Relaxed surfaces of Te2BiSb4 (P-3m1)

Miller indices refer to the conventional cell with roughly a = 4.3 Å, c = 83.8 Å. A slab's termination, or an adsorbate's site, needn't be the most stable one. Unless it was free, the lattice is the bulk crystal's, which may come from another functional.

A (0001) slab (6 Bi, 24 Sb and 12 Te atoms), relaxed in r2SCAN+D4:
42
Lattice="4.3469 0 0 -2.1734 3.7645 0 0 0 95.2241" pbc="T T F"
Te 0 2.51 7.226
Bi 0 0 8.953
Te 2.173 1.255 11.025
Bi 0 2.51 13.09
Te 0 0 14.826
Te 2.173 1.255 17.903
Bi 0 2.51 19.634
Te 0 0 21.715
Sb 2.173 1.255 23.652
Te 0 2.51 25.323
Sb 0 0 27.901
Sb 2.173 1.255 29.402
Sb 0 2.51 31.717
Sb 0 0 33.213
Sb 2.173 1.255 35.506
Sb 0 2.51 37.002
Sb 0 0 39.294
Sb 2.173 1.255 40.79
Sb 0 2.51 43.079
Sb 0 0 44.575
Sb 2.173 1.255 46.865
Sb 0 2.51 48.36
Sb 0 0 50.649
Sb 2.173 1.255 52.145
Sb 0 2.51 54.435
Sb 0 0 55.93
Sb 2.173 1.255 58.222
Sb 0 2.51 59.718
Sb 0 0 62.011
Sb 2.173 1.255 63.507
Sb 0 2.51 65.822
Sb 0 0 67.323
Te 2.173 1.255 69.901
Sb 0 2.51 71.572
Te 0 0 73.509
Bi 2.173 1.255 75.59
Te 0 2.51 77.321
Te 0 0 80.398
Bi 2.173 1.255 82.134
Te 0 2.51 84.199
Bi 0 0 86.271
Te 2.173 1.255 87.998

A (10-12) slab (30 Bi, 120 Sb and 60 Te atoms), relaxed in r2SCAN+D4 with the first 75 atoms held:
210
Lattice="4.3469 0 0 0 84.1929 0 0 0 36.8817" pbc="T T F"
Sb 0 38.064 15.2
Bi 2.173 79.918 15.179
Te 0 11.277 15.315
Sb 2.173 25.149 15.301
Sb 2.173 57.024 15.643
Te 0 70.896 15.628
Sb 0 44.109 15.743
Bi 2.173 2.255 15.765
Sb 0 17.005 15.829
Sb 2.173 30.413 15.773
Sb 0 49.37 16.216
Te 2.173 63.393 16.215
Te 0 77.747 16.244
Te 2.173 8.097 16.289
Sb 0 22.732 16.344
Sb 2.173 36.46 16.316
Bi 2.173 69.058 16.723
Sb 2.173 41.721 16.789
Sb 0 55.42 16.759
Te 0 0.417 16.86
Te 2.173 14.96 16.906
Sb 0 28.808 16.889
Sb 0 60.713 17.234
Sb 2.173 47.766 17.331
Bi 2.173 75.578 17.309
Bi 0 6.258 17.384
Sb 0 34.071 17.362
Sb 2.173 21.123 17.459
Sb 2.173 53.028 17.804
Te 0 66.877 17.787
Te 2.173 81.419 17.833
Sb 2.173 26.416 17.934
Sb 0 40.116 17.904
Bi 0 12.779 17.97
Sb 2.173 59.105 18.349
Te 2.173 4.089 18.449
Sb 0 45.377 18.377
Te 0 73.739 18.403
Te 0 18.443 18.478
Sb 2.173 32.466 18.477
Sb 2.173 37.728 18.95
Sb 0 51.423 18.92
Sb 2.173 64.832 18.864
Bi 0 79.581 18.928
Te 2.173 10.941 19.065
Sb 0 24.813 19.05
Sb 0 56.687 19.392
Te 2.173 70.559 19.378
Bi 0 1.919 19.514
Sb 0 30.077 19.523
Sb 2.173 43.772 19.493
Sb 2.173 16.668 19.579
Te 0 7.761 20.039
Sb 2.173 49.034 19.965
Te 0 63.056 19.964
Te 2.173 77.411 19.993
Sb 2.173 22.395 20.093
Sb 0 36.123 20.066
Sb 0 41.384 20.538
Sb 2.173 55.083 20.508
Bi 0 68.721 20.473
Te 2.173 0.081 20.609
Sb 2.173 28.472 20.639
Te 0 14.623 20.655
Sb 2.173 60.377 20.983
Bi 2.173 5.922 21.134
Sb 2.173 33.734 21.111
Sb 0 47.429 21.081
Bi 0 75.242 21.058
Sb 0 20.786 21.208
Te 2.173 66.54 21.537
Sb 0 52.691 21.553
Te 0 81.082 21.583
Sb 0 26.08 21.684
Sb 2.173 39.779 21.654
Te 2.173 19.882 7.273
Sb 0 18.257 8.244
Te 0 71.939 8.181
Te 2.173 9.023 8.602
Sb 0 50.768 8.886
Sb 0 23.888 9.104
Bi 2.173 70.241 9.134
Te 2.173 15.862 9.344
Sb 2.173 43.057 9.42
Sb 2.173 49.024 9.634
Bi 0 7.413 9.72
Sb 0 35.252 9.908
Sb 2.173 22.198 10.005
Sb 0 62.086 9.986
Sb 0 41.329 10.191
Te 0 67.651 10.204
Te 2.173 82.334 10.307
Sb 2.173 54.067 10.364
Bi 0 13.72 10.471
Sb 2.173 27.313 10.493
Te 2.173 4.92 10.836
Sb 2.173 33.56 10.757
Sb 2.173 60.347 10.778
Sb 0 46.273 10.881
Te 0 19.265 10.966
Sb 0 52.42 11.327
Sb 2.173 65.789 11.285
Sb 2.173 38.593 11.379
Bi 0 80.711 11.412
Te 2.173 11.809 11.492
Sb 0 25.667 11.472
Sb 2.173 17.336 11.821
Sb 0 30.776 11.92
Sb 2.173 44.655 11.894
Sb 0 57.5 11.855
Te 2.173 71.308 11.896
Bi 0 2.961 12.069
Sb 0 36.923 12.343
Sb 2.173 49.777 12.428
Te 0 63.783 12.381
Te 0 8.575 12.475
Te 2.173 78.227 12.457
Sb 2.173 23.2 12.763
Sb 2.173 55.822 12.779
Bi 0 69.388 12.84
Sb 2.173 29.096 12.891
Te 0 15.284 13.024
Sb 0 42.096 12.987
Te 2.173 0.95 13.09
Sb 0 48.02 13.28
Bi 2.173 6.655 13.415
Sb 2.173 34.347 13.545
Sb 2.173 61.076 13.554
Bi 0 76.32 13.646
Sb 0 21.516 13.7
Sb 2.173 40.312 13.784
Te 2.173 67.101 13.845
Bi 2.173 13.125 14.224
Te 0 81.829 14.182
Sb 0 32.544 14.304
Sb 0 53.517 14.274
Sb 0 59.278 14.341
Sb 0 26.861 14.433
Te 0 4.448 14.6
Te 2.173 74.269 14.634
Te 2.173 18.794 14.829
Sb 2.173 45.801 14.865
Sb 2.173 51.805 15.1
Sb 0 65.097 15.18
Bi 2.173 12.406 21.87
Sb 0 58.697 21.891
Sb 0 32.043 21.989
Te 2.173 18.076 22.207
Te 2.173 73.471 22.225
Te 0 3.729 22.301
Sb 2.173 50.978 22.412
Sb 2.173 24.377 22.543
Sb 2.173 45.272 22.544
Bi 2.173 79.3 22.742
Te 0 10.506 22.847
Sb 0 64.527 22.794
Sb 0 37.517 23.063
Sb 0 16.059 23.181
Te 0 70.008 23.213
Sb 0 43.475 23.316
Sb 2.173 56.456 23.422
Bi 2.173 1.518 23.486
Sb 2.173 29.83 23.549
Te 2.173 62.589 23.621
Te 2.173 7.212 23.829
Sb 2.173 35.733 23.864
Te 0 77.081 23.859
Sb 0 21.89 24.016
Sb 0 48.708 23.955
Bi 2.173 68.088 24.201
Sb 0 54.699 24.257
Te 2.173 14.234 24.406
Sb 0 28.074 24.392
Te 0 83.785 24.413
Sb 2.173 40.904 24.514
Sb 0 59.856 24.681
Bi 0 5.199 24.839
Sb 2.173 47.034 24.929
Sb 2.173 20.294 24.982
Sb 0 33.182 24.958
Bi 2.173 74.9 25.062
Te 0 65.967 25.35
Sb 2.173 52.104 25.385
Te 2.173 80.578 25.407
Sb 2.173 25.384 25.458
Sb 0 39.231 25.474
Bi 0 11.733 25.566
Sb 2.173 58.284 25.768
Sb 2.173 31.565 25.967
Te 0 72.971 25.971
Te 2.173 3.239 26.072
Sb 0 44.268 26.104
Sb 0 23.716 26.375
Sb 0 50.462 26.361
Sb 2.173 63.634 26.351
Bi 0 78.534 26.412
Te 2.173 10.146 26.712
Sb 2.173 36.509 26.662
Sb 2.173 42.574 26.949
Sb 0 55.489 27.034
Bi 0 0.736 27.17
Sb 0 28.809 27.178
Te 0 61.902 27.225
Sb 0 34.785 27.433
Te 2.173 76.616 27.657
Sb 2.173 53.759 27.822
Sb 2.173 27.053 27.895
Te 2.173 83.316 28.288
Bi 0 74.041 28.739
Te 2.173 72.334 29.679

A (10-11) slab (18 Bi, 72 Sb and 36 Te atoms), relaxed in r2SCAN+D4 with the first 79 atoms held:
126
Lattice="4.3469 0 0 2.1734 83.9401 0 0 0 30.1204" pbc="T T F"
Sb 2.173 36.963 11.484
Te 4.347 67.416 11.595
Sb 2.173 42.24 11.72
Sb 4.347 17.506 11.866
Te 4.347 74.299 11.904
Sb 2.173 48.303 11.993
Sb 4.347 23.25 12.124
Sb 2.173 53.582 12.23
Bi 4.347 80.159 12.167
Sb 4.347 29.345 12.398
Bi 2.173 2.769 12.461
Sb 2.173 59.677 12.503
Sb 4.347 34.624 12.635
Te 2.173 8.628 12.724
Sb 2.173 65.421 12.761
Sb 4.347 40.687 12.907
Te 2.173 15.511 13.033
Te 2.173 71.165 13.019
Sb 4.347 45.964 13.144
Sb 2.173 21.693 13.31
Te 2.173 78.038 13.327
Sb 4.347 52.028 13.416
Sb 2.173 27.003 13.549
Te 4.347 0.981 13.637
Sb 4.347 57.308 13.653
Sb 2.173 33.07 13.821
Bi 4.347 6.84 13.899
Te 4.347 63.697 13.94
Sb 2.173 38.348 14.058
Bi 4.347 13.38 14.193
Bi 4.347 69.378 14.195
Sb 2.173 44.41 14.33
Te 4.347 19.062 14.448
Bi 4.347 75.918 14.488
Sb 2.173 49.688 14.567
Sb 4.347 25.45 14.735
Sb 2.173 55.756 14.839
Te 4.347 81.777 14.751
Sb 4.347 30.73 14.972
Te 2.173 4.721 15.06
Sb 2.173 61.065 15.078
Sb 4.347 36.795 15.244
Te 2.173 11.593 15.369
Te 2.173 67.247 15.355
Sb 4.347 42.071 15.481
Sb 2.173 17.337 15.627
Te 2.173 74.13 15.664
Sb 4.347 48.135 15.753
Sb 2.173 23.082 15.885
Bi 2.173 79.99 15.927
Sb 4.347 53.413 15.99
Bi 4.347 2.6 16.221
Sb 2.173 29.177 16.158
Sb 4.347 59.508 16.264
Sb 2.173 34.455 16.395
Te 4.347 8.459 16.484
Sb 4.347 65.252 16.522
Sb 2.173 40.518 16.668
Te 4.347 15.343 16.793
Te 4.347 70.997 16.78
Sb 2.173 45.795 16.904
Sb 4.347 21.524 17.071
Te 4.347 77.869 17.088
Sb 2.173 51.859 17.177
Sb 4.347 26.834 17.309
Te 2.173 0.813 17.397
Sb 2.173 57.139 17.414
Sb 4.347 32.901 17.582
Bi 2.173 6.671 17.66
Te 2.173 63.528 17.7
Sb 4.347 38.179 17.819
Bi 2.173 13.211 17.954
Bi 2.173 69.21 17.956
Sb 4.347 44.242 18.091
Te 2.173 18.893 18.209
Bi 2.173 75.75 18.249
Sb 4.347 49.519 18.328
Sb 2.173 25.281 18.496
Sb 4.347 55.587 18.6
Te 4.347 82.327 7.277
Bi 2.173 80.696 8.349
Te 4.347 8.842 8.948
Sb 2.173 35.244 9.023
Te 4.347 71.384 9.207
Sb 2.173 46.578 9.519
Te 4.347 78.251 9.666
Sb 4.347 33.575 9.905
Sb 4.347 27.637 9.969
Sb 2.173 57.895 10.04
Bi 2.173 7.254 10.094
Sb 4.347 44.925 10.429
Bi 2.173 69.8 10.382
Sb 4.347 38.7 10.587
Bi 2.173 76.303 10.84
Sb 2.173 25.95 10.862
Te 2.173 19.379 11.031
Sb 4.347 56.246 10.95
Te 2.173 81.976 11.024
Sb 4.347 50.039 11.091
Te 4.347 4.872 11.448
Sb 2.173 31.074 11.511
Sb 4.347 61.484 11.694
Te 4.347 4.594 18.678
Sb 2.173 36.446 18.723
Sb 2.173 30.311 18.803
Sb 4.347 60.669 18.936
Te 4.347 66.918 18.906
Te 4.347 11.387 19.092
Sb 2.173 47.779 19.222
Sb 4.347 16.922 19.385
Sb 2.173 41.564 19.376
Te 4.347 74.128 19.446
Sb 4.347 28.632 19.69
Sb 4.347 22.471 19.76
Sb 2.173 58.939 19.807
Sb 2.173 52.908 19.881
Bi 2.173 2.192 20.024
Sb 4.347 39.912 20.285
Sb 2.173 64.755 20.299
Te 2.173 15.169 20.489
Sb 2.173 20.714 20.53
Sb 4.347 51.25 20.787
Te 4.347 0.607 21.171
Te 4.347 63.088 21.307
Bi 4.347 12.659 21.767
Te 2.173 11.037 22.836

A (10-11) slab (30 Bi, 120 Sb and 60 Te atoms), relaxed in r2SCAN+D4 with the first 81 atoms held:
210
Lattice="4.3469 0 0 2.1734 83.9401 0 0 0 37.6418" pbc="T T F"
Sb 4.347 36.795 15.244
Te 2.173 11.593 15.369
Te 2.173 67.247 15.355
Sb 4.347 42.071 15.481
Sb 2.173 17.337 15.627
Te 2.173 74.13 15.664
Sb 4.347 48.135 15.753
Sb 2.173 23.082 15.885
Bi 2.173 79.99 15.927
Sb 4.347 53.413 15.99
Bi 4.347 2.6 16.221
Sb 2.173 29.177 16.158
Sb 4.347 59.508 16.264
Sb 2.173 34.455 16.395
Te 4.347 8.459 16.484
Sb 4.347 65.252 16.522
Sb 2.173 40.518 16.668
Te 4.347 15.343 16.793
Te 4.347 70.997 16.78
Sb 2.173 45.795 16.904
Sb 4.347 21.524 17.071
Te 4.347 77.869 17.088
Sb 2.173 51.859 17.177
Sb 4.347 26.834 17.309
Te 2.173 0.813 17.397
Sb 2.173 57.139 17.414
Sb 4.347 32.901 17.582
Bi 2.173 6.671 17.66
Te 2.173 63.528 17.7
Sb 4.347 38.179 17.819
Bi 2.173 13.211 17.954
Bi 2.173 69.21 17.956
Sb 4.347 44.242 18.091
Te 2.173 18.893 18.209
Bi 2.173 75.75 18.249
Sb 4.347 49.519 18.328
Sb 2.173 25.281 18.496
Te 2.173 81.608 18.512
Sb 4.347 55.587 18.6
Sb 2.173 30.561 18.733
Te 4.347 4.552 18.821
Sb 4.347 60.896 18.838
Sb 2.173 36.626 19.005
Te 4.347 11.424 19.13
Te 4.347 67.078 19.116
Sb 2.173 41.902 19.242
Sb 4.347 17.168 19.388
Te 4.347 73.961 19.425
Sb 2.173 47.966 19.514
Sb 4.347 22.913 19.645
Bi 4.347 79.821 19.688
Sb 2.173 53.244 19.751
Sb 4.347 29.008 19.919
Bi 2.173 2.431 19.982
Sb 2.173 59.339 20.025
Te 2.173 8.291 20.245
Sb 4.347 34.286 20.156
Sb 2.173 65.083 20.282
Sb 4.347 40.349 20.428
Te 2.173 70.828 20.54
Te 2.173 15.174 20.554
Sb 4.347 45.626 20.665
Sb 2.173 21.355 20.832
Te 2.173 77.7 20.849
Sb 4.347 51.69 20.937
Sb 2.173 26.665 21.07
Te 4.347 0.644 21.158
Sb 4.347 56.97 21.174
Sb 2.173 32.733 21.342
Bi 4.347 6.502 21.421
Te 4.347 63.359 21.461
Sb 2.173 38.01 21.579
Bi 4.347 13.042 21.715
Bi 4.347 69.041 21.716
Sb 2.173 44.073 21.851
Te 4.347 18.724 21.97
Bi 4.347 75.581 22.01
Sb 2.173 49.35 22.088
Sb 4.347 25.113 22.256
Te 4.347 81.439 22.273
Sb 2.173 55.418 22.361
Te 4.347 82.535 7.222
Bi 2.173 80.86 8.221
Te 4.347 9.22 8.934
Sb 2.173 35.49 9.017
Te 4.347 71.461 9.099
Te 4.347 78.322 9.395
Sb 2.173 46.869 9.513
Sb 4.347 27.801 9.915
Sb 4.347 33.791 9.862
Bi 2.173 7.556 9.951
Sb 2.173 58.352 10.179
Sb 4.347 38.833 10.349
Sb 4.347 45.147 10.319
Bi 2.173 69.935 10.323
Bi 2.173 76.47 10.718
Sb 2.173 26.113 10.774
Te 2.173 19.446 10.873
Sb 4.347 50.175 10.886
Sb 4.347 56.593 10.895
Te 2.173 82.04 10.942
Te 4.347 5.065 11.181
Sb 2.173 31.11 11.201
Sb 2.173 37.233 11.394
Sb 4.347 61.717 11.435
Sb 2.173 42.335 11.627
Te 4.347 67.484 11.573
Te 4.347 74.462 11.816
Sb 2.173 48.569 11.929
Bi 4.347 80.153 11.931
Sb 4.347 17.843 11.959
Sb 2.173 53.726 12.133
Sb 4.347 23.403 12.15
Sb 4.347 29.541 12.289
Bi 2.173 3.179 12.484
Sb 2.173 60.165 12.524
Sb 4.347 34.682 12.617
Te 2.173 8.769 12.664
Sb 4.347 40.702 12.655
Sb 2.173 65.736 12.854
Te 2.173 71.275 12.99
Te 2.173 15.615 13.108
Sb 4.347 45.943 13.089
Sb 2.173 21.802 13.234
Sb 4.347 52.101 13.159
Te 2.173 78.021 13.212
Sb 2.173 27.042 13.519
Sb 2.173 32.954 13.525
Te 4.347 1.201 13.588
Bi 4.347 6.903 13.688
Sb 4.347 57.327 13.673
Te 4.347 63.711 13.894
Sb 2.173 44.196 13.97
Bi 4.347 69.425 14.06
Bi 4.347 13.562 14.277
Sb 2.173 38.469 14.309
Sb 4.347 25.314 14.417
Bi 4.347 75.855 14.421
Sb 2.173 55.583 14.545
Te 4.347 19.169 14.583
Te 4.347 81.705 14.681
Sb 2.173 49.81 14.823
Te 2.173 4.743 14.967
Sb 4.347 30.828 15.204
Sb 2.173 61.231 15.372
Sb 4.347 36.331 22.503
Sb 2.173 60.705 22.606
Te 2.173 4.362 22.673
Sb 4.347 30.633 22.873
Te 2.173 11.348 22.991
Sb 4.347 47.675 23.019
Te 2.173 66.968 23
Sb 2.173 17.082 23.099
Te 2.173 73.74 23.116
Bi 2.173 79.37 23.314
Sb 4.347 41.964 23.363
Sb 2.173 22.877 23.641
Sb 4.347 59.057 23.6
Sb 2.173 28.884 23.741
Bi 4.347 2.201 23.943
Sb 4.347 53.258 23.854
Te 4.347 7.902 24.055
Sb 2.173 34.127 24.147
Sb 2.173 40.217 24.238
Sb 4.347 64.988 24.312
Te 4.347 70.513 24.364
Te 4.347 15.165 24.543
Sb 4.347 21.125 24.526
Te 4.347 77.499 24.592
Sb 2.173 45.456 24.674
Sb 2.173 51.518 24.743
Te 2.173 0.334 24.964
Sb 4.347 26.363 25.02
Bi 2.173 5.921 25.159
Sb 4.347 32.499 25.192
Sb 2.173 56.735 25.151
Te 2.173 63.098 25.233
Sb 4.347 37.609 25.412
Bi 2.173 68.657 25.491
Bi 2.173 12.968 25.693
Sb 4.347 43.824 25.705
Te 2.173 18.536 25.819
Bi 2.173 75.065 25.797
Sb 4.347 48.93 25.934
Sb 2.173 24.749 26.041
Sb 4.347 55.117 26.195
Sb 4.347 60.282 26.309
Te 4.347 4.036 26.46
Sb 2.173 29.817 26.484
Sb 2.173 36.009 26.46
Te 4.347 11.077 26.703
Te 4.347 66.579 26.735
Sb 4.347 16.612 27.029
Sb 2.173 41.03 27.001
Sb 2.173 47.327 26.978
Te 4.347 73.508 26.994
Sb 4.347 22.024 27.253
Sb 4.347 28.153 27.38
Sb 2.173 58.708 27.377
Sb 2.173 52.36 27.501
Bi 2.173 1.54 27.678
Sb 4.347 39.312 27.818
Sb 2.173 64.234 27.906
Sb 2.173 20.337 28.147
Te 2.173 14.821 28.234
Sb 4.347 50.648 28.327
Te 2.173 83.808 28.684
Te 4.347 62.624 28.925
Bi 4.347 12.269 29.414
Te 2.173 10.618 30.447
